Relaxed structures from a DFT study of a regular O atom near the interface of amorphous Al2O3 on amorphous InGaZn4O7

They can include metastable forms and reference structures, such as a clean host or a free molecule. Learned potentials proposed many of the starting structures, and made any amorphous part.

A reaction's end (Al52Ga11HIn11O155Zn44, charge +1), relaxed in HSE06:
274
Lattice="11 0 0 0 11 0 0 0 25.5228" pbc="T T T"
Al 3.616 1.344 0.018
Zn 3.563 4.409 0.017
Zn 0.551 1.342 0.18
O 5.539 3.943 0.152
O 8.525 7.706 0.196
Al 10.677 4.59 0.319
Zn 2.238 6.977 0.35
Zn 10.502 7.894 0.378
Zn 5.1 8.648 0.365
Ga 6.651 0.496 0.497
In 7.477 5.783 0.557
O 7.002 9.721 0.585
O 3.214 8.839 0.752
Zn 8.61 2.341 1.388
O 2.99 5.616 1.423
O 6.029 7.177 1.432
O 3.96 1.874 1.676
O 10.422 1.597 1.821
O 7.754 4.072 2.029
O 6.864 1.414 2.088
O 10.84 4.503 2.113
O 0.88 7.625 2.076
In 7.745 8.429 2.127
In 5.693 3.236 2.246
Zn 4.439 6.547 2.376
Zn 1.348 5.726 2.561
Zn 2.351 8.935 2.568
O 8.837 6.725 2.755
Zn 10.758 10.949 2.81
Ga 3.034 0.985 3.023
O 9.502 9.461 2.955
O 1.685 10.709 2.972
Zn 0.341 2.818 3.145
O 4.88 4.919 3.316
Zn 10.461 7.747 3.483
In 8.968 4.842 3.606
O 3.757 7.935 3.618
O 6.921 9.58 3.63
O 4.382 0.019 3.823
Zn 6.258 0.705 3.818
O 2.177 2.474 3.784
O 5.455 2.562 4.347
O 1.924 5.479 4.447
Zn 5.18 9.067 4.36
Ga 8.599 10.147 4.504
In 3.442 3.88 4.628
O 10.221 3.438 4.684
O 10.258 0.235 4.784
Zn 5.763 5.745 4.845
O 0.785 8.344 4.893
Zn 2.539 7.346 5.069
O 7.61 0.512 5.301
O 7.561 4.862 5.254
O 9.876 6.3 5.261
Zn 0.867 10.279 5.394
Zn 4.218 0.482 5.71
O 6.505 7.293 5.671
In 0.401 4.824 5.779
Zn 9.43 1.61 5.941
O 8.896 8.89 5.898
Ga 8.142 6.542 6.046
O 4.644 4.66 6.083
O 2.389 0.208 6.215
In 6.414 3.189 6.184
O 5.081 9.736 6.173
H 8.244 9.041 6.595
O 1.835 3.589 6.689
In 10.705 7.859 6.7
O 3.251 7.731 6.823
Zn 6.587 10.87 6.886
O 5.327 1.46 7.009
Zn 1.549 1.676 7.048
O 8.17 2.433 7.168
Zn 5.432 8.138 7.221
O 0.725 9.486 7.419
Zn 2.831 9.578 7.432
O 0.612 6.113 7.488
O 10.721 1.489 7.595
O 8.833 7.014 7.762
Zn 4.679 5.128 7.963
O 6.239 4.036 8.2
Zn 2.378 6.794 8.243
O 6.857 9.581 8.32
Ga 1.97 3.854 8.548
Zn 4.239 1.207 8.606
Zn 9.725 2.854 8.579
O 5.6 6.756 8.563
Zn 0.078 10.841 8.638
Zn 7.018 2.389 8.83
O 2.567 2.136 8.912
O 3.886 10.3 8.923
Zn 7.239 5.582 8.999
Zn 10.254 5.715 9.014
O 3.129 5.128 9.137
In 8.338 8.537 9.344
O 8.784 4.469 9.354
O 0.396 3.994 9.451
O 9.572 10.148 9.697
O 2.328 7.776 9.843
O 5.718 1.385 9.94
Zn 5.703 10.219 10.029
O 8.577 2.043 10.098
O 10.427 7.147 10.299
O 1.198 10.976 10.252
Zn 5.488 7.271 10.42
O 7.516 7.037 10.476
In 2.861 9.621 10.699
Ga 8.597 0.364 10.813
In 2.154 1.702 10.998
Ga 8.437 3.664 11.147
Ga 1.083 7.282 11.072
O 4.77 8.853 11.247
O 7.275 10.202 11.211
O 6.611 3.9 11.337
Zn 3.466 5.099 11.253
Ga 5.415 2.467 11.398
Zn 0.423 4.394 11.421
Zn 10.823 10.015 11.434
O 3.718 3.178 11.501
O 3.495 0.32 11.815
Zn 8.986 6.925 11.8
O 9.612 4.922 11.866
O 1.707 5.783 12.044
O 4.936 6.139 11.965
O 1.21 8.826 12.057
O 9.765 0.423 12.205
O 0.728 2.645 12.171
O 9.412 8.646 12.66
Zn 6.464 5.292 12.789
O 8.452 2.631 12.894
Zn 4.731 7.852 12.998
Zn 7.748 9.575 13.014
O 5.656 1.599 13.11
Ga 10.185 1.981 13.157
Al 4.131 0.528 13.416
O 8.001 6.223 13.626
Zn 0.023 8.575 13.708
Zn 9.667 5.266 13.832
O 3.007 7.534 13.888
Al 2.007 6.074 14.049
Ga 7.107 2.406 14.123
Zn 4.303 3.265 14.088
O 6.354 8.328 14.095
Zn 1.573 2.667 14.171
O 2.711 4.426 14.231
O 0.219 6.658 14.235
O 3.21 1.663 14.279
O 6.173 4.052 14.334
O 4.231 9.979 14.335
O 0.212 1.22 14.418
O 10.517 3.697 14.406
O 7.214 10.643 14.588
O 1.24 9.619 14.857
Al 7.566 7.311 14.982
Al 2.858 8.918 14.956
Al 5.797 9.762 15.248
Al 0.362 10.988 15.575
O 7.796 1.878 15.767
O 9.045 7.807 15.85
Al 8.121 0.17 15.979
O 4.332 5.681 16.004
O 1.815 6.007 15.991
O 9.706 10.407 15.958
Al 10.755 3.76 16.122
Al 5.884 4.768 16.061
Al 0.178 6.706 16.063
O 4.585 3.239 16.165
Al 2.952 4.433 16.151
O 6.792 6.37 16.222
O 1.489 3.247 16.263
O 5.334 0.158 16.547
O 10.098 5.405 16.581
O 3.182 8.408 16.597
O 6.384 8.899 16.687
O 7.39 4.148 16.973
Al 9.722 8.954 16.976
O 0.89 0.538 17.074
Al 4.834 1.775 17.112
O 0.324 8.184 17.074
O 9.838 2.865 17.254
Al 3.499 6.489 17.401
Al 1.61 1.994 17.541
Al 7.952 2.524 17.528
Al 8.547 5.35 17.542
O 7.733 0.014 17.726
Al 6.414 7.449 17.784
Al 1.915 8.645 17.833
O 3.279 1.521 17.937
O 3.057 4.725 17.929
Al 6.082 10.239 17.968
O 6.159 2.331 18.207
O 5.014 6.553 18.425
O 7.774 6.588 18.554
O 2.409 7.188 18.623
O 9.473 9.43 18.671
O 2.208 10.029 18.839
O 1.084 2.939 18.929
O 8.776 1.895 19.097
Al 10.186 3.066 19.107
O 9.165 4.573 19.098
O 5.974 8.813 19.06
Al 8.934 0.136 19.24
Al 3.322 0.33 19.246
O 5.082 0.119 19.315
Al 2.5 4.183 19.48
Al 5.73 3.095 19.718
O 3.932 3.104 20.093
O 6.442 4.689 20.052
O 1.13 5.286 20.072
Al 8.173 5.626 20.142
Al 5.182 5.93 20.066
O 0.722 8.406 20.149
Al 9.997 8.51 20.067
O 10.669 0.244 20.263
Al 2.018 6.953 20.327
Al 1.178 10.139 20.419
O 9.309 7.008 20.46
O 3.564 5.576 20.629
Al 5.034 8.645 20.552
O 7.752 10.798 20.56
Al 6.099 0.337 20.844
O 2.445 0.416 20.787
O 10.521 3.017 20.946
O 3.308 8.333 20.965
O 5.885 2.056 21.139
O 5.85 7.16 21.172
Al 0.568 4.344 21.416
Al 10.741 1.415 21.668
O 9.521 9.185 21.656
O 5.3 9.98 21.653
Al 4.232 2.621 21.83
O 2.187 3.751 22.037
O 8.377 5.538 22.012
O 1.83 6.637 22.129
Al 9.023 7.287 22.186
Al 8.396 10.475 22.232
O 0.947 10.072 22.359
O 9.236 1.109 22.532
Al 3.277 5.334 22.489
Al 2.344 0.316 22.578
Al 2.973 8.066 22.732
O 3.951 1.145 22.776
O 4.698 4.069 22.797
O 1.063 1.615 22.932
O 6.835 0.315 22.998
O 10.79 4.803 22.956
Al 5.964 7.224 23.049
O 7.63 7.921 23.008
O 4.207 6.826 23.144
Al 8.964 4.566 23.316
O 10.428 7.483 23.276
O 7.554 3.369 23.383
Al 10.609 9.303 23.357
Al 5.067 10.566 23.374
Al 7.897 1.65 23.541
O 3.26 9.839 23.473
Al 0.821 6.351 23.64
Al 1.645 3.265 23.763
O 8.953 9.926 23.904
Al 6.031 4.202 23.951
O 2.277 5.092 24.074
O 5.76 8.861 24.086
O 6.514 5.867 24.152
O 1.935 7.865 24.205
Al 7.688 8.87 24.555
O 3.02 2.745 24.758
Al 2.117 9.568 24.981
O 5.051 0.407 25.081
O 0.395 3.171 25.095
O 9.064 4.738 25.102
O 0.293 9.528 25.07
O 8.013 1.479 25.267
O 0.343 6.151 25.412
O 2.17 0.321 25.473
